Relaxed point defects in ScY4Pt3 (I4/mcm)

Each is one defect in a periodic cell, named by the atoms that it adds and removes. Nearby atoms may have rearranged, and its site needn't be the most stable one. Unless it was free, the lattice is the bulk crystal's, which may come from another functional.

One interstitial H atom (HPt12Sc4Y16), relaxed in r2SCAN with the lattice free:
33
Lattice="3.6281 -3.6281 -7.1421 0.0001 0 -14.2843 7.2555 7.2555 0.0001" pbc="T T T"
Y 8.499 2.375 -19.336
Y 4.859 -1.241 -16.374
Y 6.018 2.386 -16.437
Y 8.489 4.856 -16.437
Pt 2.623 -1.01 -14.301
Sc 7.24 0.052 -14.296
Pt 4.628 0.996 -14.301
Pt 8.234 2.64 -14.313
Sc 3.684 3.607 -14.296
Sc 10.823 3.634 -14.296
Pt 6.273 4.601 -14.313
Sc 7.267 7.19 -14.296
Y 4.856 -1.237 -12.235
Y 2.396 1.223 -12.235
Y 6.01 2.377 -12.191
Y 8.497 4.864 -12.191
Pt 3.616 -3.597 -10.719
Pt 0.036 -0.016 -10.719
Pt 7.216 0.003 -10.719
Pt 3.635 3.583 -10.719
Y 2.386 -1.247 -9.155
Y 4.865 1.233 -9.155
Y 8.48 2.394 -9.171
Y 6.027 4.848 -9.171
Pt 4.639 -1.021 -7.152
Pt 2.612 1.007 -7.153
Pt 6.267 2.634 -7.123
Pt 8.241 4.608 -7.123
Y 2.409 -1.224 -5.153
Y 4.843 1.21 -5.153
Y 6.008 4.866 -5.051
H 7.254 3.621 -3.599
Y 2.392 1.227 -2.09
